Relaxed structures from a DFT study of these cases:
- a Ga vacancy with added H near the interface of amorphous SiO2 on amorphous InGaZnO4 (model 2)
- a Ga vacancy near the interface of amorphous SiO2 on amorphous InGaZnO4 (model 2)

They can include metastable forms and reference structures, such as a clean host or a free molecule. Learned potentials proposed many of the starting structures, and made any amorphous part.

A periodic cell (Ga19HIn20O150Si35Zn20, net moment 2 μB), relaxed in r2SCAN:
245
Lattice="11 0 0 0 11 0 0 0 26.7144" pbc="T T T"
O 6.966 1.431 0.142
In 8.359 5.746 0.072
In 10.981 9.048 0.106
Zn 9.006 1.169 0.234
O 3.505 9.076 0.157
O 7.232 3.929 0.531
Zn 10.71 3.527 0.64
O 6.693 6.895 0.743
O 6.802 9.475 0.925
Zn 5.885 0.155 0.978
O 9.716 10.57 1.048
Ga 2.536 10.54 1.127
Zn 2.649 7.582 1.256
O 9.736 7.852 1.355
Zn 2.35 2.58 1.736
O 3.939 6.258 1.701
O 4.226 0.055 1.807
O 9.512 2.407 1.778
O 1.43 9.201 1.837
O 0.994 4.082 2.05
O 9.052 5.333 2.086
O 1.63 0.876 2.19
In 8.471 9.241 2.316
Zn 10.692 6.547 2.361
Zn 10.571 0.774 2.451
In 7.881 3.433 2.592
In 5.708 6.66 2.593
O 1.473 6.851 2.949
O 3.542 3.354 2.965
In 2.826 5.264 3.217
O 6.588 2.006 3.378
O 7.456 7.642 3.467
Ga 4.554 10.271 3.474
O 6.731 5.067 3.637
O 8.941 10.861 3.594
Ga 1.586 8.604 3.662
O 3.495 8.789 3.738
Ga 8.471 5.974 3.84
O 6.362 10.185 3.754
In 0.061 3.645 3.858
Zn 4.801 2.418 4.042
Zn 1.908 0.875 4.305
O 0.132 1.655 4.255
O 9.114 4.04 4.406
O 4.424 6.282 4.419
O 10.058 6.709 4.418
O 3.855 0.636 4.499
Ga 7.306 0.679 4.473
O 0.835 10.038 4.634
O 1.549 4.657 5.103
Zn 6.852 8.667 5.13
Zn 10.088 0.109 5.177
Ga 5.709 5.151 5.326
Ga 3.694 7.743 5.463
O 1.755 7.816 5.549
O 4.541 3.664 5.629
O 8.635 1.294 5.709
O 5.018 9.026 5.996
In 0.199 6.34 6.144
O 6.629 6.726 6.108
O 8.264 9.579 6.102
O 6.176 1.03 6.166
Ga 2.756 3.638 6.207
O 2.365 1.817 6.255
O 7.01 4.211 6.391
In 4.289 0.11 6.525
In 9.015 3.248 6.452
Ga 1.061 9.493 6.486
O 10.992 0.03 6.926
O 3.931 6.696 7.019
O 9.503 5.291 7.078
Zn 6.04 2.755 7.301
Ga 7.705 5.777 7.318
O 2.655 9.941 7.272
Zn 7.736 0.384 7.359
O 10.891 3.016 7.399
O 10.809 8.366 7.434
Ga 0.953 1.512 7.46
Zn 5.568 7.704 7.494
Ga 8.979 8.831 7.587
O 2.716 4.218 7.935
O 7.928 2.282 8.13
O 0.988 6.143 8.146
O 8.186 7.364 8.345
Ga 2.903 6.068 8.384
O 4.805 0.261 8.54
Zn 0.09 4.447 8.743
O 8.273 10.099 8.795
O 5.198 3.069 9.011
O 7.094 5.235 9.04
O 1.764 1.49 9.116
In 3.596 9.604 9.13
Ga 0.586 7.816 9.215
O 5.36 8.441 9.177
Zn 2.975 3.122 9.475
O 2.505 7.737 9.509
Ga 8.547 2.698 9.817
O 4.104 5.744 9.822
Ga 8.653 6.123 9.821
Ga 5.588 4.636 9.946
O 0.403 9.556 10.037
Zn 9.735 10.558 10.041
O 9.912 1.477 10.059
O 9.38 4.373 10.149
O 10.289 7.022 10.232
In 5.236 1.281 10.313
In 6.972 8.912 10.35
Ga 0.616 2.007 10.468
O 0.961 3.82 10.475
O 3.457 10.519 10.992
O 7.293 2.116 11.069
O 3.815 2.561 11.097
Ga 3.74 7.051 11.135
O 7.86 7.105 11.177
O 6.038 10.595 11.33
O 8.676 9.725 11.54
In 1.535 10.142 11.677
Zn 10.795 4.734 11.768
O 5.888 4.767 11.757
O 5.306 7.855 11.937
O 0.867 1.115 12.04
H 3.472 2.81 12.014
In 9.65 7.94 12.216
O 2.716 8.279 12.22
O 2.813 5.886 12.319
In 7.56 0.386 12.479
Zn 6.913 3.392 12.628
In 4.415 9.672 12.748
O 10.782 6.305 12.816
In 6.725 6.396 12.802
Zn 1.451 7.084 13.198
O 2.809 3.351 13.289
O 0.352 9.036 13.268
O 6.206 1.871 13.513
O 10.41 3.538 13.529
O 8.084 4.729 13.503
In 1.062 2.24 13.737
O 2.479 10.493 13.717
O 9.013 0.73 13.797
O 8.213 7.57 13.83
In 3.514 5.046 14.116
O 5.67 10.498 14.173
O 5.322 6.179 14.416
Si 1.182 9.867 14.441
Si 9.229 4.125 14.51
Si 5.654 1.008 14.774
O 0.212 0.069 14.947
Si 9.573 0.005 15.096
O 2.219 6.477 15.059
O 4.184 1.498 15.256
Si 8.21 8.124 15.348
O 8.986 9.524 15.297
O 8.395 3.029 15.379
O 1.683 2.54 15.617
O 4.074 8.223 15.587
O 9.87 5.058 15.705
Si 5.338 7.212 15.696
O 1.505 8.92 15.7
O 6.641 8.127 15.787
Si 2.565 7.747 16.014
O 6.653 1.183 16.052
Si 3.19 2.443 16.09
O 3.925 3.989 16.116
O 9.249 0.8 16.459
Si 8.059 1.885 16.46
O 8.935 7.285 16.508
Si 9.418 5.852 17.049
O 5.133 6.223 16.965
Si 4.677 4.737 17.398
O 3.117 1.977 17.624
O 2.57 7.519 17.602
O 5.935 3.871 17.85
O 8.224 5.105 17.854
O 8.049 2.464 17.97
O 10.565 6.136 18.16
O 0.732 0.789 18.395
Si 7.426 3.853 18.486
O 3.65 4.818 18.621
Si 2.004 1.779 18.764
Si 2.585 7.916 19.167
O 1.383 3.185 19.262
O 9.861 9.779 19.265
O 3.003 9.451 19.441
Si 10.853 0.056 19.558
Si 10.866 6.545 19.706
O 1.132 7.541 19.745
O 2.897 1.081 19.929
O 3.647 7.033 19.988
O 7.394 3.886 20.102
Si 3.812 5.442 20.116
O 9.932 1.137 20.363
O 9.7 7.425 20.437
O 0.15 5.16 20.523
Si 2.569 10.607 20.5
Si 9.3 8.987 20.613
O 0.971 10.51 20.613
Si 1.274 3.993 20.66
O 5.277 5.245 20.697
O 2.683 4.722 21.013
O 7.71 9.044 20.989
Si 6.512 4.457 21.342
Si 9.409 0.589 21.805
O 1.005 2.873 21.799
O 9.838 9.977 21.847
O 7.786 0.537 21.917
O 3.207 10.492 21.954
O 5.881 3.266 22.239
O 7.362 5.484 22.228
Si 7.252 10.012 22.24
O 5.66 9.883 22.335
O 10.052 1.521 22.953
Si 4.4 10.622 23.012
Si 0.474 2.273 23.192
O 4.864 1.124 23.366
O 9.617 4.976 23.413
O 8.836 7.399 23.389
Si 8.261 5.876 23.511
Si 5.304 2.651 23.599
O 7.846 9.724 23.732
O 1.388 1.223 24.047
O 3.951 3.384 24.18
O 0.484 3.49 24.244
O 0.926 6.024 24.304
Si 8.873 8.66 24.406
O 3.881 9.933 24.372
Si 10.774 4.899 24.513
O 6.454 2.821 24.744
O 3.204 7.372 24.826
O 7.529 5.626 24.902
O 10.299 9.187 24.882
Si 2.045 6.394 25.414
Si 3.989 8.686 25.384
O 5.574 8.351 25.475
Si 1.197 1.285 25.672
Si 3.457 3.538 25.713
O 8.159 8.16 25.808
O 2.752 4.976 25.922
O 10.218 4.912 26.06
O 10.774 1.844 26.209
O 2.37 2.384 26.264
O 1.516 10.83 26.296
Si 6.355 2.895 26.364
O 1.289 7.162 26.62
Si 6.735 8.249 26.562
O 4.753 3.179 26.664

A periodic cell (Ga19HIn20O150Si35Zn20, charge -1, net moment 1 μB), relaxed in r2SCAN:
245
Lattice="11 0 0 0 11 0 0 0 26.7144" pbc="T T T"
In 8.389 5.8 0.126
In 10.983 9.028 0.091
O 3.481 9.078 0.112
O 6.982 1.454 0.166
Zn 9.021 1.153 0.254
O 7.231 3.965 0.562
Zn 10.709 3.516 0.667
O 6.68 6.933 0.742
O 6.796 9.51 0.929
O 9.737 10.54 1.02
Zn 5.913 0.215 1.081
Ga 2.526 10.529 1.119
Zn 2.657 7.579 1.257
O 9.707 7.798 1.304
O 3.935 6.251 1.709
O 4.213 0.03 1.811
O 9.506 2.396 1.797
Zn 2.341 2.551 1.795
O 1.437 9.171 1.829
O 0.993 4.059 2.08
O 9.054 5.324 2.121
O 1.605 0.849 2.173
In 8.476 9.234 2.302
Zn 10.677 6.557 2.393
Zn 10.535 0.732 2.488
In 7.874 3.426 2.615
In 5.704 6.655 2.605
O 3.569 3.353 2.96
O 1.464 6.834 2.963
In 2.821 5.248 3.231
O 6.565 1.981 3.348
O 7.45 7.636 3.467
Ga 4.532 10.261 3.491
O 8.917 10.824 3.581
O 6.72 5.058 3.66
Ga 1.606 8.588 3.671
O 3.511 8.752 3.728
O 6.337 10.194 3.768
In 0.044 3.627 3.886
Ga 8.458 5.965 3.874
Zn 4.793 2.397 4.082
Zn 1.884 0.827 4.305
O 0.135 1.639 4.264
O 9.1 4.048 4.432
O 4.418 6.265 4.43
O 10.041 6.724 4.436
O 3.819 0.628 4.498
Ga 7.319 0.681 4.474
O 0.885 10.018 4.635
O 1.535 4.638 5.127
Zn 6.838 8.679 5.121
Zn 10.062 0.13 5.212
Ga 5.694 5.141 5.355
Ga 3.692 7.72 5.483
O 4.515 3.663 5.643
O 1.765 7.788 5.566
O 8.591 1.335 5.706
O 5.005 9.01 6
O 6.646 6.723 6.107
O 8.219 9.593 6.131
O 6.106 1.053 6.18
Ga 2.743 3.631 6.247
In 0.19 6.334 6.153
O 2.374 1.806 6.306
O 6.972 4.204 6.445
In 4.257 0.115 6.54
In 8.982 3.224 6.489
Ga 1.067 9.49 6.491
O 3.953 6.663 7.037
O 0.003 10.998 6.966
O 9.49 5.269 7.094
Zn 7.705 0.394 7.333
Ga 7.7 5.776 7.334
O 2.663 9.916 7.295
Zn 6.014 2.734 7.361
O 10.868 2.976 7.439
O 10.797 8.344 7.422
Ga 0.95 1.481 7.485
Zn 5.579 7.705 7.49
Ga 8.979 8.843 7.587
O 2.717 4.214 7.978
O 0.976 6.119 8.141
O 7.908 2.269 8.194
Ga 2.901 6.078 8.412
O 8.205 7.366 8.364
O 4.807 0.238 8.557
Zn 0.117 4.423 8.736
O 8.283 10.108 8.805
O 5.159 3.07 9.104
O 7.085 5.252 9.063
O 1.754 1.49 9.154
Ga 0.572 7.805 9.2
O 5.403 8.431 9.179
In 3.622 9.556 9.151
Zn 3.009 3.079 9.502
O 2.466 7.738 9.475
Ga 8.659 6.12 9.835
Ga 8.524 2.685 9.868
O 4.095 5.765 9.86
Ga 5.585 4.67 9.971
O 0.379 9.544 10.035
Zn 9.735 10.56 10.05
O 9.889 1.476 10.199
O 9.353 4.364 10.194
In 5.228 1.222 10.33
O 10.314 6.983 10.257
In 7.018 8.916 10.327
Ga 0.604 2.018 10.49
O 0.954 3.825 10.494
O 3.482 10.539 10.997
O 7.27 2.086 11.123
O 3.792 2.48 11.222
O 7.875 7.11 11.199
Ga 3.699 6.925 11.299
O 6.055 10.549 11.351
O 8.687 9.72 11.564
Zn 10.784 4.787 11.727
In 1.563 10.066 11.653
H 3.185 2.028 11.823
O 5.895 4.758 11.785
O 1.036 1.136 12.042
O 5.275 7.785 12.004
In 9.679 7.934 12.235
O 2.666 8.243 12.228
O 2.855 5.637 12.361
In 7.563 0.352 12.519
Zn 6.876 3.363 12.658
In 4.399 9.614 12.742
In 6.742 6.394 12.822
O 10.763 6.28 12.875
Zn 1.51 6.906 13.178
O 0.28 9.121 13.234
O 6.232 1.835 13.588
O 10.351 3.497 13.565
O 8.044 4.713 13.556
O 2.483 10.463 13.743
O 9.09 0.689 13.812
In 0.742 1.999 13.847
O 8.223 7.571 13.864
O 2.804 3.044 14.117
In 3.584 5.013 14.118
O 5.707 10.438 14.155
Si 1.184 9.808 14.417
O 5.38 6.159 14.464
Si 9.187 4.109 14.55
Si 5.665 0.925 14.816
O 0.241 0.037 14.999
O 2.246 6.39 15.1
Si 9.584 10.961 15.142
O 4.209 1.358 15.348
O 8.365 3.005 15.427
Si 8.201 8.1 15.386
O 8.996 9.496 15.374
O 4.066 8.187 15.6
O 1.471 2.546 15.7
O 9.861 5.025 15.739
Si 5.348 7.199 15.731
O 1.468 8.827 15.658
Si 3.149 2.505 15.813
O 6.638 8.138 15.831
Si 2.559 7.689 16.012
O 6.696 1.073 16.082
O 3.992 4.002 16.08
O 9.29 0.8 16.483
Si 8.057 1.844 16.497
O 8.904 7.242 16.547
O 5.153 6.216 17.008
Si 9.432 5.825 17.084
O 3.009 2.084 17.415
Si 4.702 4.71 17.394
O 2.555 7.515 17.609
O 5.968 3.86 17.86
O 8.283 5.055 17.929
O 8.044 2.412 18.011
O 10.604 6.146 18.161
O 0.723 0.818 18.319
Si 7.443 3.814 18.526
Si 2.012 1.819 18.625
O 3.671 4.777 18.618
O 1.38 3.181 19.24
Si 2.612 7.904 19.173
O 9.916 9.79 19.236
O 3.042 9.435 19.444
Si 10.884 0.092 19.512
O 2.97 1.089 19.724
Si 10.896 6.541 19.713
O 1.171 7.526 19.781
O 3.688 7.01 19.965
O 7.398 3.841 20.142
Si 3.83 5.417 20.103
O 9.946 1.157 20.32
O 9.73 7.437 20.423
Si 2.628 10.672 20.415
O 0.155 5.147 20.522
Si 1.283 3.976 20.643
Si 9.342 9.005 20.584
O 1.03 10.595 20.561
O 5.283 5.207 20.711
O 2.686 4.717 20.996
O 7.75 9.063 20.951
Si 6.507 4.416 21.374
Si 9.432 0.604 21.764
O 1.035 2.857 21.788
O 9.884 9.999 21.806
O 7.809 0.547 21.867
O 3.281 10.659 21.869
Si 7.277 10.024 22.204
O 5.869 3.218 22.256
O 7.339 5.44 22.279
O 5.684 9.886 22.294
O 10.062 1.533 22.919
Si 4.428 10.627 22.985
Si 0.486 2.271 23.183
O 9.614 4.988 23.433
O 8.79 7.402 23.375
O 4.941 1.079 23.467
Si 8.25 5.872 23.544
Si 5.328 2.629 23.644
O 7.883 9.753 23.69
O 1.384 1.218 24.047
O 3.958 3.348 24.199
O 0.48 3.488 24.23
O 0.933 6.008 24.31
O 3.831 9.856 24.264
Si 8.869 8.665 24.392
Si 10.773 4.892 24.53
O 6.481 2.861 24.772
O 3.227 7.326 24.823
O 10.315 9.14 24.853
O 7.552 5.648 24.953
Si 2.056 6.37 25.419
Si 3.978 8.674 25.351
O 5.572 8.393 25.459
Si 1.194 1.278 25.676
Si 3.461 3.512 25.733
O 8.138 8.215 25.796
O 2.752 4.949 25.928
O 10.225 4.901 26.077
O 10.774 1.849 26.206
O 2.375 2.36 26.269
O 1.507 10.816 26.281
Si 6.373 2.919 26.396
O 1.302 7.147 26.617
Si 6.721 8.29 26.564
O 4.762 3.171 26.68

A periodic cell (Ga19HIn20O150Si35Zn20, charge +2, net moment 2 μB), relaxed in r2SCAN:
245
Lattice="11 0 0 0 11 0 0 0 26.7144" pbc="T T T"
O 3.45 9.166 0.046
In 8.354 5.862 0.066
In 10.954 9.103 0.061
Zn 9.013 1.245 0.242
O 6.968 1.536 0.23
Zn 10.736 3.6 0.575
O 7.201 4.036 0.575
O 6.616 6.962 0.713
Zn 5.844 0.21 0.917
O 6.751 9.534 0.903
O 9.706 10.63 1.024
Ga 2.507 10.578 1.092
Zn 2.656 7.644 1.186
O 9.696 7.91 1.311
Zn 2.393 2.579 1.715
O 3.915 6.312 1.691
O 4.197 0.099 1.786
O 9.584 2.502 1.83
O 1.45 9.215 1.824
O 1.067 4.126 1.965
O 9.056 5.419 2.075
O 1.604 0.903 2.188
Zn 10.68 6.659 2.344
In 8.439 9.319 2.265
Zn 10.553 0.775 2.461
In 7.884 3.498 2.567
In 5.69 6.697 2.586
O 1.446 6.877 2.978
O 3.482 3.345 3.065
In 2.798 5.287 3.151
Ga 4.546 10.305 3.441
O 6.622 2.097 3.46
O 7.422 7.699 3.455
Ga 1.64 8.636 3.644
O 8.926 10.87 3.603
In 0.061 3.625 3.687
O 6.754 5.115 3.662
O 3.548 8.78 3.725
Ga 8.475 6.066 3.81
O 6.344 10.249 3.774
Zn 4.807 2.413 4.053
Zn 1.903 0.873 4.274
O 0.149 1.696 4.316
O 9.172 4.123 4.345
O 4.419 6.237 4.429
O 10.02 6.825 4.445
O 3.836 0.645 4.519
Ga 7.357 0.714 4.461
O 0.93 10.05 4.654
O 1.502 4.663 5.095
Zn 6.867 8.717 5.099
Zn 10.118 0.128 5.182
Ga 5.747 5.146 5.332
Ga 3.715 7.692 5.463
O 1.804 7.815 5.562
O 4.606 3.644 5.706
O 8.629 1.343 5.761
O 5.048 8.968 5.979
Ga 2.749 3.686 6.149
In 0.261 6.373 6.068
O 6.161 0.963 6.234
O 6.648 6.658 6.173
O 8.255 9.554 6.17
In 9.078 3.277 6.27
O 2.343 1.872 6.373
O 7.105 4.148 6.455
Ga 1.107 9.491 6.498
In 4.33 10.984 6.488
O 0.008 10.977 6.981
O 9.57 5.275 7.075
O 3.95 6.676 7.066
Zn 6.029 2.722 7.192
Zn 7.839 0.298 7.284
O 2.706 9.89 7.325
Ga 7.752 5.74 7.364
O 10.864 8.312 7.446
Ga 0.875 1.5 7.483
Zn 5.574 7.695 7.503
O 10.672 2.892 7.608
Ga 9.048 8.791 7.608
O 2.791 4.13 7.936
O 1.04 6.09 8.162
Ga 2.956 5.971 8.426
O 8.241 7.322 8.383
O 7.669 1.95 8.503
O 4.495 0.593 8.556
Zn 10.918 4.561 8.55
Zn 3.425 2.404 8.687
O 8.381 10.053 8.845
O 5.486 8.74 9.031
O 1.773 1.519 9.14
O 5.229 3.098 9.134
O 7.214 5.156 9.121
Ga 0.636 7.776 9.234
In 3.595 9.632 9.208
O 2.53 7.683 9.594
In 6.059 1.245 9.826
Ga 8.736 2.671 9.862
O 4.18 5.787 9.873
Ga 8.712 6.157 9.87
Ga 5.647 4.696 10.009
O 0.458 9.531 10.026
Zn 9.821 10.561 10.067
O 10.092 1.487 10.181
O 9.556 4.368 10.151
O 10.345 7.01 10.312
In 7.055 8.922 10.34
Ga 0.806 1.979 10.59
O 1.048 3.768 11.11
O 3.443 10.405 11.092
O 7.548 2.179 11.236
O 7.869 7.111 11.222
O 6.178 10.688 11.194
Ga 3.613 6.92 11.284
H 1.895 4.15 11.444
O 3.949 2.414 11.514
O 8.737 9.742 11.598
In 1.542 9.941 11.735
O 5.921 4.734 11.831
Zn 10.542 4.753 11.941
O 5.242 7.819 11.935
O 1.042 1.009 12.113
In 9.657 7.967 12.311
O 2.828 5.472 12.361
O 2.62 8.113 12.377
O 3.776 1.743 12.503
In 7.622 0.358 12.559
Zn 6.994 3.403 12.714
In 6.69 6.434 12.842
In 4.368 9.585 12.806
O 10.686 6.303 12.982
Zn 1.449 6.839 13.264
O 0.264 9.156 13.337
O 6.348 1.867 13.639
O 8.092 4.788 13.605
O 10.326 3.506 13.699
O 9.219 0.714 13.816
In 0.614 1.934 13.854
O 8.153 7.643 13.874
O 2.548 10.387 13.85
O 5.777 10.471 14.084
In 3.506 5.029 14.209
O 2.355 3.025 14.517
O 5.301 6.215 14.46
Si 1.216 9.8 14.51
Si 9.155 4.154 14.671
Si 5.765 0.926 14.825
O 0.316 0.096 15.083
O 2.199 6.375 15.168
Si 9.626 10.983 15.183
O 4.299 1.389 15.362
Si 8.161 8.147 15.411
O 8.995 9.534 15.395
O 8.29 3.05 15.49
O 4.01 8.189 15.67
Si 3.258 2.52 15.785
O 9.869 5.037 15.839
Si 5.317 7.233 15.759
O 6.588 8.2 15.83
O 1.412 8.806 15.752
O 6.745 1.021 16.121
O 4.096 3.957 16.078
Si 2.512 7.675 16.104
O 9.332 0.865 16.484
O 8.839 7.251 16.549
Si 8.067 1.86 16.558
O 2.325 2.111 16.998
O 5.191 6.21 17.01
Si 9.405 5.876 17.16
Si 4.764 4.716 17.426
O 2.513 7.464 17.683
O 5.997 3.838 17.899
O 8.271 5.074 17.988
O 8.07 2.411 18.066
O 10.571 6.236 18.213
O 0.459 0.788 18.273
Si 1.734 1.789 18.474
Si 7.47 3.812 18.594
O 3.651 4.736 18.567
O 1.256 3.16 19.172
O 2.883 1.038 19.341
Si 2.579 7.877 19.252
O 9.829 9.739 19.299
O 3.04 9.401 19.49
Si 10.758 0.063 19.551
Si 10.86 6.559 19.788
O 1.136 7.542 19.872
O 3.647 6.94 19.996
Si 3.792 5.346 20.085
O 7.427 3.826 20.198
Si 2.604 10.741 20.298
O 9.848 1.138 20.362
O 0.118 5.128 20.525
O 9.688 7.414 20.521
O 1.01 10.658 20.51
Si 1.213 3.928 20.605
O 5.255 5.117 20.648
Si 9.278 8.977 20.669
O 2.647 4.611 20.937
O 7.688 9.042 21.014
Si 6.488 4.415 21.391
O 0.967 2.797 21.733
O 3.299 10.941 21.726
Si 9.358 0.599 21.819
O 7.739 0.543 21.91
O 9.843 10 21.858
Si 7.184 10.028 22.23
O 5.871 3.22 22.285
O 7.267 5.505 22.26
O 5.591 9.914 22.26
Si 4.354 10.707 22.921
O 10.003 1.54 22.957
Si 0.434 2.281 23.163
O 9.563 5.021 23.384
O 8.769 7.436 23.379
O 4.918 1.095 23.528
Si 8.204 5.912 23.515
Si 5.311 2.647 23.667
O 7.771 9.755 23.726
O 1.354 1.254 24.038
O 3.702 9.867 24.138
O 3.943 3.388 24.201
O 0.454 3.536 24.169
O 0.892 6.061 24.276
Si 8.812 8.699 24.392
Si 10.735 4.938 24.466
O 6.453 2.888 24.805
O 3.196 7.357 24.813
O 7.498 5.667 24.92
O 10.24 9.226 24.854
Si 3.925 8.738 25.273
Si 2.009 6.413 25.392
O 5.528 8.489 25.412
Si 1.159 1.326 25.656
Si 3.431 3.567 25.721
O 8.101 8.203 25.8
O 2.695 4.989 25.917
O 10.187 4.959 26.02
O 10.745 1.919 26.183
O 2.357 2.393 26.266
O 1.442 10.87 26.293
Si 6.336 2.983 26.417
Si 6.662 8.316 26.526
O 1.265 7.201 26.599
O 4.721 3.238 26.704

A periodic cell (Ga19HIn20O150Si35Zn20), relaxed in r2SCAN:
245
Lattice="11 0 0 0 11 0 0 0 26.7144" pbc="T T T"
In 8.345 5.811 0.087
O 3.459 9.137 0.062
In 10.976 9.068 0.088
O 6.964 1.471 0.197
Zn 9.006 1.201 0.259
Zn 10.693 3.566 0.636
O 7.219 3.973 0.552
O 6.624 6.932 0.72
O 6.774 9.507 0.92
Zn 5.869 0.191 1.01
O 9.724 10.588 1.013
Ga 2.523 10.56 1.112
Zn 2.655 7.62 1.222
O 9.718 7.862 1.323
Zn 2.325 2.594 1.742
O 3.931 6.303 1.7
O 4.205 0.057 1.825
O 9.524 2.446 1.82
O 1.451 9.202 1.832
O 0.991 4.11 2.033
O 9.044 5.375 2.093
O 1.601 0.885 2.174
In 8.472 9.283 2.285
Zn 10.685 6.6 2.372
Zn 10.543 0.769 2.481
In 7.871 3.479 2.607
In 5.696 6.712 2.609
O 3.522 3.369 2.963
O 1.465 6.87 2.965
In 2.825 5.289 3.199
O 6.589 2.05 3.414
O 7.449 7.692 3.458
Ga 4.553 10.31 3.512
O 8.946 10.872 3.57
O 6.734 5.113 3.654
Ga 1.629 8.62 3.667
O 3.532 8.798 3.737
In 0.04 3.651 3.821
Ga 8.467 6.03 3.846
O 6.361 10.252 3.786
Zn 4.793 2.444 4.054
Zn 1.916 0.847 4.255
O 0.184 1.686 4.306
O 9.12 4.1 4.42
O 4.424 6.303 4.428
O 10.045 6.773 4.436
O 3.839 0.671 4.543
Ga 7.371 0.715 4.457
O 0.912 10.055 4.648
O 1.518 4.688 5.09
Zn 6.881 8.72 5.137
Zn 10.094 0.144 5.204
Ga 5.717 5.176 5.345
Ga 3.725 7.759 5.485
O 4.531 3.713 5.584
O 1.797 7.827 5.564
O 8.621 1.376 5.703
O 5.041 9.058 5.985
In 0.239 6.392 6.128
O 6.646 6.759 6.115
O 8.306 9.623 6.109
Ga 2.752 3.709 6.157
O 6.155 1.036 6.33
O 2.436 1.878 6.43
In 9.011 3.284 6.447
O 7.005 4.234 6.442
Ga 1.11 9.536 6.499
In 4.313 0.103 6.577
O 0.028 0.044 6.984
O 9.535 5.342 7.114
O 3.978 6.736 7.062
Zn 7.833 0.44 7.34
Ga 7.718 5.826 7.328
O 2.708 9.922 7.315
Zn 6.16 2.739 7.423
O 10.864 8.373 7.434
Ga 0.91 1.563 7.484
O 10.87 3.067 7.458
Zn 5.587 7.774 7.525
Ga 9.049 8.884 7.581
O 2.831 4.195 7.918
O 8.027 2.336 8.216
O 1.043 6.139 8.176
O 8.195 7.447 8.337
Ga 2.966 6.024 8.411
O 4.42 0.635 8.696
Zn 3.414 2.481 8.678
Zn 10.904 4.606 8.66
O 8.427 10.195 8.796
O 7.144 5.292 9.043
O 5.487 8.841 9.044
O 5.263 3.068 9.148
O 1.743 1.594 9.164
Ga 0.648 7.859 9.229
In 3.568 9.684 9.234
O 2.544 7.762 9.556
O 4.191 5.85 9.826
Ga 8.633 6.259 9.842
Ga 8.58 2.77 9.909
Ga 5.612 4.696 9.974
O 0.561 9.648 9.985
Zn 9.924 10.687 9.981
O 10.018 1.63 10.247
O 9.45 4.476 10.178
O 10.303 7.132 10.241
In 7.083 9.098 10.309
In 5.206 1.296 10.631
Ga 0.768 2.103 10.597
O 0.97 3.933 10.927
O 3.556 10.579 11.137
O 7.377 2.185 11.198
Ga 3.603 6.976 11.244
O 7.871 7.294 11.179
H 1.824 4.306 11.276
O 8.853 9.875 11.514
O 6.193 10.637 11.464
O 4.179 2.876 11.624
O 6.214 4.857 11.655
In 1.597 10.084 11.75
O 5.196 7.809 11.95
Zn 10.459 4.777 11.955
O 1.038 1.11 12.091
O 2.73 5.564 12.197
In 9.692 8.046 12.247
O 2.592 8.213 12.312
In 7.875 0.501 12.459
Zn 6.618 3.368 12.825
In 6.725 6.479 12.793
O 10.684 6.367 12.926
In 4.4 9.561 12.872
O 4.556 3.107 13.034
Zn 1.488 6.801 13.198
O 0.213 9.268 13.265
O 10.217 3.525 13.621
O 6.589 1.601 13.728
O 7.909 4.74 13.711
O 8.199 7.647 13.823
O 9.455 0.742 13.873
In 0.455 1.872 13.877
In 3.587 4.778 13.889
O 2.512 10.39 13.861
O 5.643 10.283 14.334
O 5.3 6.112 14.355
Si 1.2 9.729 14.49
O 2.155 2.859 14.584
Si 9.055 4.105 14.649
Si 5.785 0.779 14.892
O 2.304 6.164 15.019
O 4.326 1.362 15.321
O 0.349 10.935 15.266
Si 9.68 10.929 15.26
Si 8.151 8.111 15.365
O 8.877 9.558 15.354
O 8.313 2.944 15.508
O 4.006 8.068 15.598
O 1.389 8.553 15.562
Si 3.211 2.421 15.73
Si 5.3 7.088 15.662
O 9.802 4.988 15.812
O 6.592 8.024 15.801
O 4.026 3.863 16.02
Si 2.526 7.47 15.958
O 6.715 0.954 16.239
O 8.916 7.276 16.507
O 9.318 0.792 16.558
Si 8.052 1.793 16.6
O 5.149 6.092 16.936
O 2.408 1.991 17.042
Si 9.355 5.85 17.11
Si 4.707 4.599 17.334
O 2.46 7.331 17.561
O 5.955 3.748 17.854
O 8.163 5.103 17.92
O 8.093 2.418 18.086
O 10.508 6.132 18.206
O 0.491 0.706 18.287
Si 1.771 1.709 18.48
Si 7.423 3.81 18.545
O 3.648 4.636 18.539
Si 2.549 7.786 19.111
O 1.266 3.077 19.177
O 9.82 9.678 19.306
O 2.888 0.964 19.399
O 2.995 9.32 19.36
Si 10.774 10.986 19.549
Si 10.845 6.481 19.756
O 1.122 7.463 19.781
O 3.629 6.885 19.884
Si 3.787 5.295 20.024
O 7.398 3.852 20.157
Si 2.601 10.614 20.264
O 9.883 1.073 20.367
O 0.119 5.062 20.513
O 9.704 7.352 20.53
O 1.011 10.538 20.51
Si 1.225 3.87 20.591
O 5.232 5.126 20.659
Si 9.292 8.912 20.679
O 2.65 4.576 20.908
O 7.705 8.978 21.04
Si 6.476 4.413 21.37
O 0.986 2.758 21.743
O 3.311 10.736 21.694
Si 9.383 0.542 21.82
O 7.762 0.489 21.905
O 9.857 9.94 21.867
O 5.87 3.21 22.266
O 7.273 5.479 22.259
O 5.627 9.848 22.299
Si 7.217 9.976 22.251
Si 4.362 10.636 22.907
O 10.018 1.492 22.956
Si 0.444 2.245 23.169
O 4.881 1.073 23.432
O 9.569 4.994 23.398
O 8.769 7.403 23.388
Si 8.204 5.878 23.522
Si 5.301 2.613 23.636
O 7.815 9.732 23.746
O 1.36 1.223 24.051
O 3.941 3.352 24.193
O 0.449 3.501 24.17
O 3.727 9.845 24.162
O 0.902 6.021 24.296
Si 8.837 8.657 24.413
Si 10.738 4.902 24.487
O 6.448 2.818 24.777
O 3.207 7.335 24.817
O 7.497 5.631 24.925
O 10.276 9.158 24.867
Si 3.939 8.709 25.296
Si 2.026 6.384 25.405
O 5.543 8.459 25.429
Si 1.165 1.302 25.674
Si 3.443 3.533 25.722
O 8.114 8.171 25.812
O 2.724 4.964 25.916
O 10.185 4.917 26.035
O 10.751 1.892 26.198
O 2.357 2.379 26.266
O 1.468 10.846 26.297
Si 6.348 2.925 26.396
Si 6.678 8.292 26.547
O 1.284 7.17 26.609
O 4.739 3.196 26.681
